Relaxed point defects in Se4GeCu2Sr (I-42m)

Each is one defect in a periodic cell, named by the atoms that it adds and removes. Nearby atoms may have rearranged, and its site needn't be the most stable one. Unless it was free, the lattice is the bulk crystal's, which may come from another functional.

Sr in place of one Cu atom (Cu11Ge6Se24Sr7, charge +1), loosely relaxed in r2SCAN:
48
Lattice="-6.6111 0 8.6311 -6.6111 0 -8.6311 -3.3056 -9.9166 -4.3155" pbc="T T T"
Se -7.895 -5.126 -9.968
Se -7.925 -7.945 -7.236
Se -7.887 -1.299 -7.117
Cu -13.303 -9.791 -6.506
Cu -9.899 -6.648 -6.457
Cu -6.542 -3.272 -6.531
Cu -6.465 -9.791 -6.42
Se -11.197 -8.687 -5.793
Se -8.585 -4.602 -5.781
Se -4.557 -1.962 -5.764
Se -4.627 -8.399 -5.452
Sr -12.915 -6.666 -4.405
Sr -6.947 -6.643 -4.29
Ge -9.918 -3.296 -4.339
Sr -6.54 -0.082 -4.288
Ge -3.404 -3.255 -4.214
Se -14.752 -8.853 -3.021
Sr -3.322 -6.623 -3.02
Se -5.1 -4.385 -2.979
Se -11.22 -4.639 -2.897
Se -8.687 -1.842 -2.933
Se -8.701 -8.635 -2.781
Cu -13.148 -3.307 -2.178
Cu -9.894 -6.567 -2.092
Cu -6.775 -2.944 -2.137
Se -11.956 -1.299 -1.544
Se -11.838 -7.935 -1.393
Se -7.973 -5.225 -1.406
Se -5.382 -8.134 -1.328
Se -5.117 -1.253 -1.33
Sr -10.027 -3.263 -0.13
Ge -13.214 -6.587 -0.016
Ge -6.652 -6.616 -0.032
Ge -6.606 -0.073 0.029
Ge -13.149 -0.038 0.037
Sr -3.276 -3.23 0.119
Se -7.883 -1.577 1.335
Se -8.02 -7.891 1.408
Se -11.856 -5.252 1.384
Se -5.235 -5.325 1.359
Cu -9.937 -6.563 2.157
Cu -6.666 -3.518 2.23
Cu -9.562 -0.156 2.197
Cu -3.431 -0.099 2.25
Se -4.73 -2.025 2.922
Se -8.596 -4.787 3.245
Sr -6.635 -0.023 4.336
Se -8.607 -1.958 5.823

Cu in place of one Sr atom (Cu13Ge6Se24Sr5, charge -1), relaxed in r2SCAN:
48
Lattice="-6.6111 0 8.6311 -6.6111 0 -8.6311 -3.3056 -9.9166 -4.3155" pbc="T T T"
Se -7.955 -5.274 -10.156
Ge -6.755 -6.738 -8.722
Se -8.27 -8.22 -7.576
Se -7.957 -1.343 -7.387
Cu -6.518 -3.256 -6.566
Cu -6.775 -9.833 -6.474
Cu -9.796 -6.709 -6.445
Se -4.704 -8.563 -5.834
Se -8.492 -4.667 -5.742
Se -11.277 -8.519 -5.508
Se -4.979 -1.728 -5.464
Sr -6.592 -6.614 -4.283
Sr -13.202 -6.436 -4.335
Ge -9.746 -3.197 -4.349
Ge -3.475 -3.189 -4.296
Cu -6.623 -0.031 -4.35
Se -15.138 -8.515 -3.173
Se -8.273 -1.697 -3.186
Se -4.695 -4.64 -2.856
Se -11.083 -4.533 -2.854
Se -8.541 -8.562 -2.809
Cu -3.404 -6.681 -2.289
Cu -6.503 -9.839 -2.164
Cu -13.233 -3.304 -2.181
Cu -9.946 -6.58 -2.137
Cu -6.718 -3.234 -2.093
Cu -9.792 -0.045 -2.149
Se -11.888 -7.973 -1.453
Se -11.824 -1.378 -1.459
Se -7.856 -5.336 -1.383
Se -5.229 -1.382 -1.174
Se -4.985 -8.178 -1.132
Sr -9.91 -9.915 -0.006
Ge -6.48 -6.709 0.041
Sr -9.94 -3.415 0.023
Sr -3.266 -3.376 0.016
Ge -6.622 -0.002 0.111
Se -7.917 -7.961 1.448
Se -12.017 -5.373 1.393
Se -5.236 -5.288 1.488
Se -8.005 -1.381 1.485
Cu -9.91 -6.595 2.106
Cu -10.056 -0.113 2.093
Cu -6.6 -3.33 2.175
Se -8.736 -4.547 2.871
Se -4.593 -1.947 2.894
Ge -9.921 -9.909 4.185
Se -8.623 -1.933 5.709

Cu in place of one Ge atom (Cu13Ge5Se24Sr6, charge -3), loosely relaxed in r2SCAN:
48
Lattice="-6.6111 0 8.6311 -6.6111 0 -8.6311 -3.3056 -9.9166 -4.3155" pbc="T T T"
Se -7.854 -5.195 -10.071
Sr -9.911 -9.907 -9.116
Se -8.072 -7.947 -7.349
Se -8.014 -1.355 -7.227
Cu -6.701 -3.254 -6.61
Cu -6.606 -9.81 -6.465
Cu -10.011 -6.667 -6.516
Se -8.67 -4.707 -5.752
Se -4.547 -2.006 -5.816
Se -11.289 -8.606 -5.716
Se -4.71 -8.518 -5.684
Sr -6.626 -6.635 -4.443
Cu -3.342 -9.861 -4.258
Ge -9.938 -3.307 -4.333
Sr -13.187 -6.672 -4.177
Se -8.446 -1.961 -3.073
Se -8.525 -8.607 -2.977
Se -4.653 -4.715 -2.952
Se -15.123 -8.528 -2.911
Se -11.176 -4.69 -2.871
Cu -6.555 -3.322 -2.263
Cu -13.223 -9.814 -2.163
Cu -9.827 -6.655 -2.165
Cu -3.228 -6.631 -2.208
Cu -9.929 -0.087 -2.166
Cu -13.116 -3.21 -2.011
Se -5.353 -7.901 -1.514
Se -7.979 -5.217 -1.377
Se -5.212 -1.356 -1.402
Se -11.829 -1.307 -1.319
Se -11.705 -7.976 -1.244
Sr -9.988 -3.25 -0.082
Ge -13.211 -6.612 -0.017
Ge -6.615 -6.579 -0.024
Sr -3.216 -3.283 0.033
Ge -6.606 -0.035 -0.027
Sr -9.914 -9.899 0.541
Se -5.249 -5.222 1.336
Se -11.938 -5.179 1.389
Se -7.991 -1.346 1.367
Se -7.858 -7.882 1.507
Cu -3.335 -0.134 2.122
Cu -9.992 -6.628 2.208
Cu -6.71 -3.305 2.222
Se -8.527 -4.738 3.009
Se -4.836 -1.957 3.075
Ge -9.909 -3.335 4.313
Se -8.649 -2.016 5.823

Cu in place of one Ge atom (Cu13Ge5Se24Sr6, charge -2, atomic moments summing to 0.8 μB), relaxed in r2SCAN:
48
Lattice="-6.6111 0 8.6311 -6.6111 0 -8.6311 -3.3056 -9.9166 -4.3155" pbc="T T T"
Se -7.874 -5.253 -10.109
Sr -9.922 -9.905 -8.979
Se -8.055 -7.936 -7.32
Se -8.003 -1.278 -7.216
Cu -6.71 -3.195 -6.603
Cu -6.637 -9.846 -6.477
Cu -9.989 -6.641 -6.524
Se -4.71 -8.547 -5.764
Se -4.549 -1.985 -5.768
Se -11.268 -8.599 -5.731
Se -8.65 -4.676 -5.738
Sr -6.612 -6.635 -4.423
Cu -3.313 -9.825 -4.308
Ge -9.938 -3.299 -4.319
Ge -3.294 -3.344 -4.302
Sr -13.199 -6.689 -4.233
Se -8.532 -8.596 -2.979
Se -8.469 -1.962 -3.032
Se -15.112 -8.585 -2.873
Se -11.204 -4.683 -2.872
Se -4.644 -4.719 -2.927
Cu -3.251 -6.677 -2.24
Cu -6.575 -3.338 -2.235
Cu -9.907 -0.06 -2.164
Cu -13.176 -9.812 -2.104
Cu -9.849 -6.645 -2.142
Cu -13.079 -3.25 -2.012
Se -5.36 -7.93 -1.494
Se -7.985 -5.223 -1.374
Se -5.22 -1.373 -1.395
Se -11.826 -1.285 -1.369
Se -11.718 -7.963 -1.24
Sr -9.955 -3.226 -0.058
Ge -13.22 -6.61 -0.009
Ge -6.616 -6.583 -0.022
Sr -3.201 -3.276 0.035
Ge -6.6 -0.03 -0.029
Sr -9.903 -9.911 0.423
Se -5.243 -5.225 1.33
Se -11.957 -5.148 1.376
Se -7.967 -1.337 1.391
Se -7.878 -7.884 1.495
Cu -3.39 -0.172 2.124
Cu -10.038 -6.597 2.193
Cu -6.705 -3.326 2.176
Se -8.544 -4.735 2.99
Se -4.824 -1.982 3.047
Se -8.617 -2.026 5.816

Ge in place of one Se atom (Cu12Ge7Se23Sr6, charge -2), loosely relaxed in r2SCAN:
48
Lattice="-6.6111 0 8.6311 -6.6111 0 -8.6311 -3.3056 -9.9166 -4.3155" pbc="T T T"
Ge -9.853 -9.861 -12.864
Se -7.874 -5.288 -10.048
Sr -9.908 -9.811 -8.742
Se -8.051 -1.439 -7.382
Se -7.944 -7.935 -7.192
Cu -6.481 -3.11 -6.572
Cu -9.932 -6.592 -6.496
Se -4.549 -1.731 -5.789
Se -4.739 -8.68 -5.735
Se -11.24 -8.594 -5.747
Se -8.546 -4.653 -5.724
Sr -13.219 -6.596 -4.373
Ge -3.42 -3.337 -4.386
Ge -9.901 -9.913 -4.32
Sr -6.582 -6.641 -4.327
Ge -9.91 -3.323 -4.345
Se -8.533 -1.946 -2.988
Se -8.522 -8.593 -2.923
Ge -15.109 -8.491 -2.89
Se -11.217 -4.674 -2.923
Se -4.666 -4.716 -2.834
Cu -13.154 -9.629 -2.308
Cu -3.249 -6.675 -2.339
Cu -9.871 -6.617 -2.159
Cu -13.23 -3.352 -2.157
Cu -6.65 -3.346 -2.159
Cu -3.379 -0.087 -2.191
Cu -9.981 -0.074 -2.146
Se -5.29 -7.915 -1.444
Se -11.939 -1.435 -1.395
Se -5.278 -1.398 -1.377
Se -8.035 -5.218 -1.312
Se -11.685 -7.941 -1.201
Sr -3.309 -3.422 -0.102
Ge -6.7 -6.667 0.014
Ge -13.175 -6.595 0.045
Sr -9.946 -3.224 0.08
Se -5.29 -5.291 1.377
Se -7.937 -1.289 1.438
Se -7.969 -7.978 1.545
Se -11.895 -5.191 1.486
Cu -3.211 -0.022 2.146
Cu -6.611 -3.291 2.174
Cu -10.013 -6.686 2.303
Se -8.569 -4.65 2.878
Se -4.678 -1.963 2.939
Sr -6.608 -0.09 4.528
Se -8.627 -2.067 5.703

Ge in place of one Se atom (Cu12Ge7Se23Sr6, charge -1, atomic moments summing to 0.6 μB), loosely relaxed in r2SCAN:
48
Lattice="-6.6111 0 8.6311 -6.6111 0 -8.6311 -3.3056 -9.9166 -4.3155" pbc="T T T"
Ge -9.889 -9.889 -12.905
Se -7.902 -5.276 -10.04
Sr -9.926 -9.903 -8.597
Se -8.004 -1.408 -7.303
Se -7.947 -7.941 -7.216
Cu -6.499 -3.179 -6.555
Cu -9.913 -6.602 -6.47
Se -4.701 -8.649 -5.767
Se -11.252 -8.576 -5.726
Se -8.554 -4.652 -5.709
Se -4.594 -1.826 -5.737
Sr -6.587 -6.646 -4.352
Sr -13.201 -6.544 -4.369
Ge -3.356 -3.315 -4.352
Ge -9.917 -9.906 -4.304
Ge -9.919 -3.325 -4.329
Se -8.539 -8.58 -2.914
Ge -15.128 -8.472 -2.938
Se -11.228 -4.674 -2.907
Se -4.652 -4.691 -2.894
Se -8.57 -1.968 -2.921
Cu -3.32 -6.701 -2.354
Cu -13.25 -9.711 -2.289
Cu -6.62 -3.325 -2.159
Cu -3.361 -0.044 -2.208
Cu -9.891 -6.6 -2.123
Cu -13.222 -3.348 -2.137
Cu -9.984 -0.039 -2.135
Se -5.245 -7.958 -1.406
Se -7.964 -5.256 -1.363
Se -11.926 -1.414 -1.404
Se -5.271 -1.374 -1.367
Se -11.731 -7.944 -1.239
Sr -3.292 -3.378 -0.061
Ge -13.188 -6.593 0.025
Ge -6.634 -6.648 0.009
Sr -9.922 -3.265 0.022
Se -5.267 -5.273 1.388
Se -7.967 -1.288 1.439
Se -7.956 -7.967 1.474
Se -11.885 -5.216 1.455
Cu -3.254 -0.031 2.1
Cu -9.961 -6.665 2.239
Cu -6.607 -3.276 2.169
Se -8.58 -4.622 2.867
Se -4.671 -1.968 2.933
Sr -6.61 -0.071 4.47
Se -8.613 -2.03 5.729

Ge in place of one Cu atom (Cu11Ge7Se24Sr6, charge +1), relaxed in r2SCAN:
48
Lattice="-6.6111 0 8.6311 -6.6111 0 -8.6311 -3.3056 -9.9166 -4.3155" pbc="T T T"
Se -7.824 -5.087 -10.006
Ge -6.604 -0.003 -8.569
Se -7.943 -7.954 -7.281
Se -7.929 -1.315 -7.115
Cu -6.571 -9.863 -6.462
Cu -13.245 -9.795 -6.503
Cu -9.886 -6.634 -6.514
Cu -6.584 -3.295 -6.484
Se -11.237 -8.586 -5.751
Se -8.583 -4.621 -5.761
Se -4.6 -1.956 -5.736
Se -4.646 -8.541 -5.625
Sr -6.719 -6.624 -4.385
Sr -13.154 -6.652 -4.343
Ge -9.938 -3.311 -4.336
Sr -6.593 -0.087 -4.258
Se -4.836 -4.514 -2.983
Se -15.037 -8.686 -2.852
Se -8.623 -8.572 -2.912
Se -11.261 -4.661 -2.929
Se -8.67 -1.918 -2.895
Cu -9.913 -6.576 -2.151
Ge -3.355 -6.568 -2.168
Cu -13.055 -3.171 -2.209
Cu -6.71 -3.129 -2.177
Se -7.931 -5.251 -1.484
Se -5.4 -8.156 -1.357
Se -11.848 -7.941 -1.426
Se -11.814 -1.273 -1.358
Se -5.2 -1.316 -1.375
Ge -6.654 -6.622 -0.054
Sr -9.925 -9.896 0.047
Ge -13.199 -6.597 -0.029
Sr -9.928 -3.343 -0.029
Ge -6.618 -0.019 -0.007
Sr -3.283 -3.234 0.087
Se -5.218 -5.327 1.303
Se -7.998 -7.892 1.416
Se -11.876 -5.275 1.419
Se -7.893 -1.444 1.378
Cu -6.637 -3.475 2.136
Cu -9.752 -0.106 2.117
Cu -3.48 -0.139 2.134
Cu -9.965 -6.607 2.205
Se -4.76 -2.027 2.93
Se -8.565 -4.715 3.005
Ge -9.897 -3.283 4.33
Se -8.558 -1.976 5.786
